Relaxed structures from a DFT study of the Ga vacancy at the threading edge (a-type) dislocation in GaN (P63mc)

They can include metastable forms and reference structures, such as a clean host or a free molecule. Learned potentials proposed many of the starting structures, and made any amorphous part.

The defect in the dipole's cell (Ga339N340, charge -2), relaxed in r2SCAN:
679
Lattice="27.1054 0 -0.0001 1.511 27.6512 -0.0001 0 0 10.3674" pbc="T T T"
Ga 19.524 1.549 -0.001
Ga 16.193 1.605 0.001
Ga 12.827 1.755 0.002
Ga 9.432 1.934 0
Ga 17.883 4.286 0
Ga 7.869 4.742 0.001
Ga 19.523 7.007 0
Ga 16.333 7.069 0.001
Ga 13.166 7.206 0
Ga 10.043 7.396 0
Ga 17.973 9.8 0.005
Ga 21.075 9.767 0
Ga 14.911 9.942 0.007
Ga 11.895 10.131 0.006
Ga 8.968 10.415 0
Ga 19.52 12.535 0.003
Ga 16.5 12.692 0.01
Ga 13.504 12.899 0.009
Ga 10.528 13.126 0.007
Ga 7.512 13.289 0.003
Ga 18.065 15.418 0.014
Ga 15.091 15.668 0.014
Ga 12.088 15.866 0.012
Ga 9.048 16.017 0.008
Ga 5.963 16.058 0.002
Ga 19.678 18.093 0.01
Ga 22.404 18.126 0.027
Ga 16.764 18.417 0.029
Ga 13.725 18.605 0.017
Ga 10.635 18.746 0.011
Ga 7.506 18.814 0.005
Ga 15.632 21.277 0.022
Ga 12.369 21.439 0.01
Ga 9.127 21.534 0.004
Ga 5.884 21.55 -0.001
Ga 21.054 23.704 -0.001
Ga 17.564 23.87 0.012
Ga 24.519 23.892 0.001
Ga 14.169 24.06 0.007
Ga 10.821 24.214 0.003
Ga 7.507 24.273 -0.001
Ga 19.357 26.488 0.002
Ga 15.958 26.643 0.006
Ga 12.566 26.823 0.003
Ga 9.181 26.979 -0.001
Ga 18.975 21.083 0.058
Ga 23.136 21.111 0.06
N 17.973 9.805 1.95
N 21.077 9.768 1.944
N 24.172 9.853 1.94
N 27.209 10.061 1.94
N 3.034 10.381 1.923
N 8.943 10.42 1.93
N 5.988 10.652 1.904
N 19.519 12.536 1.937
N 22.574 12.563 1.927
N 25.573 12.788 1.931
N 1.431 13.075 1.932
N 10.534 13.139 1.946
N 4.436 13.297 1.93
N 7.526 13.317 1.935
N 21.026 15.223 1.898
N 18.067 15.44 1.946
N 23.997 15.495 1.912
N 26.96 15.793 1.926
N 2.877 15.993 1.934
N 9.06 16.032 1.947
N 5.967 16.07 1.942
N 19.653 18.137 1.932
N 22.364 18.173 1.9
N 25.313 18.509 1.904
N 1.254 18.692 1.931
N 4.369 18.797 1.943
N 7.511 18.816 1.95
N 23.269 21.172 1.921
N 26.49 21.314 1.942
N 2.644 21.468 1.947
N 19.522 1.532 1.964
N 16.195 1.584 1.966
N 22.861 1.577 1.963
N 12.827 1.732 1.967
N 26.253 1.724 1.961
N 2.56 1.902 1.965
N 9.429 1.913 1.969
N 5.998 2.076 1.973
N 17.881 4.276 1.961
N 21.166 4.263 1.959
N 24.476 4.335 1.959
N 14.587 4.367 1.964
N 0.732 4.494 1.961
N 11.248 4.529 1.967
N 4.167 4.704 1.971
N 7.823 4.721 1.974
N 19.524 7.003 1.955
N 22.735 7.027 1.953
N 16.321 7.069 1.958
N 25.958 7.144 1.952
N 13.121 7.212 1.96
N 2.093 7.364 1.951
N 9.894 7.412 1.957
N 5.211 7.798 1.953
N 6.78 7.807 1.956
N 14.906 9.956 1.954
N 11.878 10.148 1.952
N 16.507 12.709 1.951
N 13.511 12.92 1.954
N 15.097 15.691 1.958
N 12.096 15.883 1.954
N 16.75 18.439 1.962
N 13.721 18.617 1.959
N 10.64 18.752 1.955
N 19.024 21.028 2.015
N 15.638 21.262 1.975
N 12.372 21.428 1.965
N 5.892 21.539 1.953
N 9.132 21.524 1.959
N 21.042 23.669 1.977
N 17.571 23.826 1.979
N 24.548 23.908 1.96
N 14.172 24.032 1.97
N 27.94 24.064 1.953
N 4.191 24.208 1.957
N 10.826 24.191 1.965
N 7.511 24.253 1.961
N 19.357 26.461 1.972
N 22.718 26.472 1.967
N 15.962 26.61 1.97
N 26.141 26.637 1.961
N 2.439 26.802 1.96
N 12.569 26.795 1.968
N 5.831 26.953 1.965
N 9.187 26.952 1.967
Ga 21.064 17.006 2.549
Ga 23.914 17.362 2.539
Ga 24.86 20.321 2.532
Ga 17.853 0.667 2.593
Ga 21.197 0.672 2.59
Ga 14.483 0.806 2.594
Ga 24.587 0.817 2.59
Ga 0.886 0.988 2.59
Ga 11.093 0.987 2.595
Ga 4.308 1.159 2.589
Ga 7.685 1.159 2.591
Ga 16.218 3.43 2.593
Ga 19.522 3.376 2.592
Ga 22.834 3.419 2.591
Ga 12.885 3.575 2.594
Ga 26.188 3.559 2.59
Ga 2.483 3.742 2.594
Ga 9.502 3.758 2.597
Ga 5.996 3.957 2.596
Ga 17.908 6.116 2.595
Ga 21.137 6.102 2.592
Ga 14.684 6.21 2.595
Ga 24.377 6.173 2.59
Ga 0.531 6.329 2.589
Ga 11.45 6.37 2.594
Ga 3.818 6.527 2.591
Ga 8.176 6.546 2.595
Ga 19.519 8.841 2.596
Ga 16.398 8.909 2.6
Ga 22.652 8.863 2.592
Ga 25.76 8.98 2.592
Ga 13.323 9.055 2.601
Ga 1.697 9.19 2.594
Ga 10.292 9.244 2.601
Ga 4.608 9.555 2.59
Ga 7.377 9.569 2.592
Ga 17.975 11.635 2.6
Ga 21.059 11.598 2.59
Ga 24.135 11.687 2.586
Ga 14.948 11.802 2.602
Ga 27.143 11.909 2.585
Ga 11.948 12 2.6
Ga 3 12.204 2.589
Ga 8.973 12.242 2.597
Ga 5.984 12.409 2.593
Ga 19.507 14.349 2.596
Ga 22.583 14.383 2.573
Ga 16.514 14.548 2.602
Ga 25.557 14.635 2.573
Ga 13.536 14.772 2.602
Ga 1.419 14.912 2.582
Ga 10.535 14.973 2.599
Ga 4.436 15.104 2.592
Ga 7.505 15.124 2.597
Ga 18.124 17.267 2.606
Ga 15.176 17.541 2.61
Ga 26.877 17.64 2.57
Ga 12.141 17.724 2.602
Ga 2.831 17.82 2.585
Ga 5.942 17.894 2.592
Ga 9.06 17.859 2.597
Ga 17.206 20.24 2.596
Ga 13.947 20.447 2.595
Ga 28.149 20.517 2.57
Ga 4.282 20.626 2.583
Ga 7.507 20.648 2.591
Ga 10.725 20.585 2.594
Ga 19.264 22.882 2.607
Ga 22.878 22.885 2.573
Ga 15.814 23.095 2.601
Ga 26.278 23.135 2.568
Ga 2.542 23.299 2.58
Ga 12.46 23.265 2.595
Ga 5.859 23.375 2.587
Ga 9.154 23.362 2.592
Ga 21.045 25.548 2.59
Ga 17.629 25.682 2.592
Ga 24.469 25.722 2.587
Ga 14.226 25.873 2.595
Ga 27.875 25.895 2.585
Ga 4.162 26.049 2.587
Ga 10.848 26.037 2.593
Ga 7.508 26.099 2.589
Ga 20.472 19.751 2.675
N 21.689 19.894 4.396
N 17.911 6.123 4.548
N 21.13 6.111 4.546
N 14.708 6.212 4.548
N 24.352 6.179 4.543
N 0.45 6.322 4.539
N 11.534 6.36 4.545
N 3.562 6.489 4.521
N 8.437 6.508 4.525
N 19.515 8.836 4.54
N 16.4 8.9 4.544
N 22.645 8.858 4.536
N 13.339 9.039 4.543
N 25.743 8.968 4.532
N 1.66 9.17 4.529
N 10.332 9.222 4.538
N 4.537 9.541 4.503
N 7.452 9.556 4.506
N 17.964 11.62 4.539
N 21.055 11.585 4.53
N 24.14 11.669 4.524
N 14.935 11.778 4.543
N 27.152 11.887 4.526
N 11.942 11.978 4.544
N 2.999 12.196 4.521
N 8.978 12.236 4.53
N 5.986 12.373 4.514
N 19.494 14.331 4.526
N 22.583 14.36 4.506
N 16.489 14.516 4.54
N 25.576 14.604 4.513
N 13.52 14.747 4.547
N 1.432 14.894 4.522
N 10.525 14.959 4.541
N 4.446 15.085 4.527
N 7.498 15.105 4.533
N 21.012 16.99 4.476
N 18.067 17.22 4.53
N 23.961 17.296 4.474
N 26.894 17.615 4.515
N 12.129 17.708 4.549
N 2.839 17.808 4.529
N 9.052 17.848 4.543
N 5.943 17.886 4.537
N 24.886 20.303 4.506
N 28.149 20.519 4.531
N 4.281 20.631 4.541
N 7.503 20.651 4.547
N 26.28 23.166 4.541
N 2.544 23.322 4.545
N 5.86 23.392 4.549
N 17.849 0.697 4.56
N 21.198 0.701 4.558
N 14.478 0.84 4.558
N 24.585 0.848 4.554
N 0.886 1.02 4.555
N 11.092 1.016 4.559
N 4.313 1.194 4.56
N 7.68 1.193 4.562
N 19.521 3.396 4.553
N 22.831 3.442 4.552
N 16.218 3.45 4.555
N 12.892 3.594 4.555
N 26.179 3.58 4.551
N 2.469 3.759 4.558
N 9.517 3.772 4.562
N 5.997 4.02 4.572
N 15.157 17.516 4.555
N 20.133 19.819 4.623
N 17.147 20.246 4.554
N 13.926 20.447 4.556
N 10.716 20.585 4.552
N 19.225 22.936 4.58
N 22.841 22.97 4.554
N 15.803 23.121 4.57
N 12.453 23.283 4.56
N 9.151 23.377 4.554
N 21.034 25.585 4.567
N 17.616 25.73 4.56
N 24.464 25.754 4.555
N 14.219 25.906 4.56
N 27.877 25.93 4.55
N 4.167 26.079 4.553
N 7.508 26.122 4.555
N 10.841 26.064 4.559
Ga 4.883 7.714 5.087
Ga 7.11 7.727 5.09
Ga 22.381 18.159 5.076
Ga 23.133 21.108 5.084
Ga 26.447 21.321 5.149
Ga 19.524 1.55 5.183
Ga 16.193 1.606 5.184
Ga 22.862 1.598 5.181
Ga 26.247 1.745 5.181
Ga 12.826 1.757 5.184
Ga 2.554 1.925 5.18
Ga 9.431 1.934 5.183
Ga 5.996 2.111 5.179
Ga 17.883 4.287 5.183
Ga 21.165 4.275 5.181
Ga 24.468 4.349 5.179
Ga 14.593 4.378 5.182
Ga 0.711 4.503 5.176
Ga 11.265 4.536 5.179
Ga 4.121 4.727 5.182
Ga 7.868 4.742 5.185
Ga 19.523 7.007 5.184
Ga 22.722 7.031 5.181
Ga 16.333 7.069 5.185
Ga 25.913 7.144 5.177
Ga 13.166 7.205 5.183
Ga 1.946 7.352 5.178
Ga 10.042 7.397 5.183
Ga 17.973 9.799 5.19
Ga 21.075 9.767 5.184
Ga 14.909 9.941 5.19
Ga 24.166 9.85 5.181
Ga 11.895 10.13 5.19
Ga 27.192 10.052 5.18
Ga 3.009 10.379 5.177
Ga 8.968 10.415 5.184
Ga 5.988 10.576 5.17
Ga 19.519 12.532 5.189
Ga 22.579 12.563 5.177
Ga 16.496 12.687 5.192
Ga 25.58 12.778 5.172
Ga 13.503 12.898 5.192
Ga 1.436 13.066 5.176
Ga 10.527 13.126 5.19
Ga 4.446 13.27 5.182
Ga 7.511 13.289 5.186
Ga 21.037 15.248 5.18
Ga 18.051 15.408 5.194
Ga 24 15.489 5.155
Ga 15.086 15.666 5.197
Ga 26.961 15.78 5.167
Ga 12.085 15.866 5.195
Ga 2.881 15.979 5.179
Ga 9.046 16.017 5.191
Ga 5.962 16.058 5.185
Ga 19.627 18.046 5.213
Ga 16.746 18.419 5.208
Ga 25.287 18.491 5.152
Ga 13.714 18.606 5.199
Ga 1.241 18.687 5.17
Ga 10.631 18.746 5.193
Ga 4.361 18.795 5.181
Ga 7.503 18.814 5.187
Ga 18.83 21.116 5.198
Ga 15.601 21.277 5.19
Ga 12.359 21.44 5.189
Ga 2.626 21.48 5.172
Ga 9.124 21.535 5.186
Ga 5.883 21.55 5.181
Ga 21.042 23.7 5.194
Ga 17.553 23.889 5.198
Ga 24.522 23.9 5.176
Ga 14.163 24.065 5.191
Ga 27.927 24.086 5.173
Ga 4.186 24.23 5.178
Ga 10.819 24.215 5.186
Ga 7.506 24.274 5.183
Ga 19.355 26.489 5.184
Ga 22.722 26.492 5.181
Ga 15.955 26.648 5.187
Ga 26.133 26.655 5.181
Ga 2.435 26.829 5.179
Ga 12.564 26.825 5.186
Ga 5.832 26.981 5.18
Ga 9.18 26.979 5.183
N 22.464 18.134 7.011
N 23.438 21.173 7.042
N 19.523 1.531 7.148
N 22.86 1.574 7.146
N 26.251 1.722 7.145
N 2.56 1.903 7.148
N 17.882 4.276 7.145
N 21.166 4.263 7.143
N 24.475 4.334 7.143
N 14.587 4.368 7.147
N 0.731 4.493 7.145
N 19.524 7.005 7.139
N 22.735 7.028 7.136
N 16.322 7.07 7.142
N 25.957 7.144 7.136
N 13.12 7.211 7.144
N 2.092 7.363 7.135
N 9.894 7.412 7.141
N 5.211 7.797 7.137
N 6.78 7.807 7.139
N 17.975 9.809 7.134
N 21.077 9.772 7.128
N 24.171 9.856 7.124
N 14.905 9.952 7.138
N 11.877 10.146 7.136
N 27.209 10.059 7.123
N 3.034 10.379 7.107
N 8.942 10.419 7.113
N 5.988 10.652 7.087
N 19.523 12.55 7.122
N 22.571 12.574 7.111
N 16.501 12.699 7.134
N 25.577 12.781 7.112
N 13.509 12.916 7.138
N 1.432 13.071 7.115
N 10.532 13.137 7.13
N 4.436 13.296 7.113
N 7.525 13.316 7.118
N 21.032 15.282 7.097
N 18.043 15.419 7.127
N 24.011 15.478 7.089
N 15.086 15.684 7.141
N 26.965 15.786 7.109
N 12.09 15.88 7.137
N 2.88 15.992 7.118
N 9.058 16.031 7.131
N 5.966 16.069 7.125
N 19.562 18.085 7.113
N 16.702 18.441 7.15
N 25.346 18.502 7.091
N 13.693 18.619 7.143
N 1.27 18.694 7.113
N 4.374 18.798 7.125
N 7.509 18.817 7.133
N 10.628 18.753 7.138
N 18.583 21.158 7.129
N 15.511 21.288 7.148
N 26.556 21.336 7.106
N 12.331 21.437 7.145
N 2.663 21.474 7.127
N 5.894 21.541 7.136
N 9.12 21.527 7.141
N 24.55 23.895 7.141
N 27.947 24.072 7.136
N 4.194 24.211 7.14
N 10.817 24.198 7.148
N 7.509 24.256 7.145
N 26.138 26.632 7.145
N 2.44 26.804 7.144
N 5.831 26.956 7.148
N 16.194 1.586 7.15
N 12.823 1.738 7.15
N 9.427 1.916 7.152
N 5.997 2.078 7.157
N 11.246 4.531 7.15
N 4.167 4.705 7.154
N 7.822 4.722 7.157
N 21.025 23.642 7.167
N 17.526 23.88 7.163
N 14.15 24.05 7.152
N 19.353 26.462 7.155
N 22.715 26.462 7.151
N 15.949 26.628 7.153
N 12.563 26.802 7.151
N 9.185 26.955 7.151
Ga 22.138 19.949 7.64
Ga 21.048 17.089 7.745
Ga 23.982 17.307 7.732
Ga 19.911 19.922 7.655
Ga 25.042 20.321 7.745
Ga 17.854 0.669 7.776
Ga 21.195 0.667 7.774
Ga 14.478 0.816 7.779
Ga 24.585 0.815 7.774
Ga 0.887 0.989 7.774
Ga 11.09 0.992 7.779
Ga 4.308 1.16 7.773
Ga 7.683 1.162 7.774
Ga 16.218 3.432 7.777
Ga 19.523 3.376 7.776
Ga 22.834 3.418 7.774
Ga 12.883 3.579 7.778
Ga 26.187 3.558 7.774
Ga 2.483 3.743 7.778
Ga 9.501 3.76 7.78
Ga 5.996 3.958 7.78
Ga 17.908 6.117 7.778
Ga 21.137 6.102 7.776
Ga 14.685 6.21 7.779
Ga 24.377 6.173 7.774
Ga 0.53 6.328 7.772
Ga 11.449 6.371 7.778
Ga 3.817 6.527 7.775
Ga 8.175 6.546 7.779
Ga 19.52 8.842 7.78
Ga 16.4 8.91 7.784
Ga 22.652 8.865 7.776
Ga 25.758 8.98 7.775
Ga 13.322 9.054 7.785
Ga 1.698 9.189 7.777
Ga 10.291 9.244 7.785
Ga 4.608 9.554 7.774
Ga 7.377 9.569 7.776
Ga 17.978 11.641 7.783
Ga 21.059 11.603 7.775
Ga 24.131 11.691 7.769
Ga 14.944 11.795 7.786
Ga 27.145 11.904 7.769
Ga 11.946 11.998 7.784
Ga 3.001 12.202 7.773
Ga 8.971 12.241 7.781
Ga 5.984 12.408 7.777
Ga 19.513 14.37 7.776
Ga 22.575 14.396 7.76
Ga 16.5 14.532 7.789
Ga 25.568 14.619 7.759
Ga 13.528 14.766 7.786
Ga 1.425 14.906 7.767
Ga 10.53 14.971 7.783
Ga 4.438 15.103 7.776
Ga 7.503 15.122 7.781
Ga 18.06 17.235 7.801
Ga 15.142 17.533 7.792
Ga 26.91 17.628 7.756
Ga 12.123 17.719 7.786
Ga 2.842 17.818 7.769
Ga 5.944 17.893 7.776
Ga 9.053 17.857 7.782
Ga 17.008 20.264 7.811
Ga 13.88 20.452 7.786
Ga 28.191 20.519 7.758
Ga 4.292 20.627 7.768
Ga 7.503 20.648 7.775
Ga 10.703 20.586 7.78
Ga 19.177 22.902 7.791
Ga 22.898 22.909 7.76
Ga 15.783 23.111 7.778
Ga 26.3 23.145 7.757
Ga 2.549 23.303 7.764
Ga 12.447 23.271 7.778
Ga 5.86 23.377 7.771
Ga 9.149 23.364 7.775
Ga 21.036 25.54 7.773
Ga 17.611 25.71 7.782
Ga 24.468 25.718 7.772
Ga 14.218 25.885 7.78
Ga 27.878 25.899 7.77
Ga 10.844 26.041 7.777
Ga 4.163 26.051 7.771
Ga 7.507 26.101 7.773
N 17.849 0.696 9.743
N 21.199 0.701 9.74
N 14.479 0.837 9.744
N 24.585 0.846 9.737
N 0.886 1.02 9.739
N 11.092 1.015 9.744
N 4.313 1.194 9.744
N 7.68 1.192 9.746
N 16.219 3.45 9.739
N 19.521 3.396 9.737
N 22.831 3.441 9.735
N 12.892 3.593 9.74
N 26.178 3.58 9.735
N 2.469 3.759 9.742
N 9.517 3.771 9.746
N 17.911 6.123 9.732
N 21.13 6.111 9.729
N 14.709 6.212 9.732
N 24.352 6.179 9.726
N 0.45 6.321 9.723
N 11.534 6.36 9.729
N 3.562 6.489 9.705
N 8.438 6.508 9.709
N 19.515 8.836 9.724
N 16.4 8.901 9.727
N 22.645 8.858 9.719
N 13.34 9.04 9.727
N 25.744 8.967 9.716
N 1.661 9.169 9.713
N 10.333 9.223 9.722
N 4.537 9.54 9.686
N 7.452 9.556 9.69
N 17.965 11.622 9.721
N 21.056 11.585 9.713
N 24.142 11.668 9.707
N 14.938 11.781 9.728
N 27.153 11.885 9.711
N 11.943 11.979 9.728
N 3 12.196 9.705
N 8.979 12.236 9.714
N 5.987 12.373 9.698
N 19.497 14.333 9.704
N 22.59 14.358 9.688
N 16.498 14.523 9.728
N 25.579 14.601 9.698
N 13.524 14.748 9.732
N 1.435 14.892 9.706
N 10.527 14.96 9.726
N 4.447 15.085 9.711
N 7.499 15.105 9.717
N 21.044 17 9.655
N 18.101 17.236 9.729
N 23.966 17.292 9.662
N 15.17 17.518 9.738
N 26.902 17.612 9.698
N 12.135 17.709 9.735
N 2.842 17.808 9.713
N 9.055 17.848 9.728
N 5.945 17.886 9.721
N 20.268 19.831 9.689
N 21.821 19.85 9.659
N 24.899 20.304 9.699
N 28.153 20.52 9.719
N 4.283 20.631 9.726
N 10.721 20.586 9.739
N 7.506 20.651 9.732
N 22.841 22.953 9.722
N 15.807 23.117 9.749
N 26.282 23.163 9.725
N 2.546 23.322 9.729
N 12.456 23.282 9.744
N 5.861 23.392 9.733
N 9.152 23.376 9.738
N 21.036 25.588 9.747
N 24.463 25.748 9.738
N 14.221 25.903 9.746
N 27.877 25.929 9.735
N 4.167 26.079 9.737
N 7.508 26.122 9.739
N 10.842 26.063 9.743
N 5.997 4.019 9.756
N 17.194 20.25 9.777
N 13.941 20.448 9.751
N 19.236 22.919 9.763
N 17.619 25.722 9.752
Ga 4.883 7.714 10.271
Ga 7.11 7.727 10.274
Ga 21.042 15.251 10.347
Ga 24.005 15.486 10.348
Ga 25.295 18.488 10.34
Ga 22.863 1.598 10.365
Ga 26.247 1.745 10.364
Ga 2.554 1.924 10.364
Ga 5.997 2.11 10.363
Ga 21.165 4.275 10.365
Ga 24.468 4.349 10.362
Ga 14.593 4.378 10.366
Ga 0.711 4.503 10.359
Ga 11.266 4.535 10.363
Ga 4.121 4.727 10.366
Ga 22.722 7.031 10.364
Ga 25.913 7.144 10.361
Ga 1.946 7.352 10.362
Ga 24.167 9.849 10.364
Ga 27.192 10.051 10.364
Ga 3.009 10.379 10.361
Ga 5.988 10.576 10.354
Ga 22.58 12.562 10.361
Ga 25.581 12.777 10.358
Ga 1.436 13.065 10.36
Ga 4.446 13.27 10.366
Ga 26.964 15.778 10.353
Ga 2.883 15.979 10.363
Ga 1.244 18.687 10.358
Ga 4.363 18.795 10.366
Ga 26.447 21.321 10.362
Ga 2.628 21.48 10.361
Ga 27.927 24.085 10.36
Ga 4.187 24.23 10.363
Ga 22.724 26.493 10.364
Ga 26.132 26.653 10.365
Ga 2.435 26.828 10.364
Ga 5.833 26.98 10.364
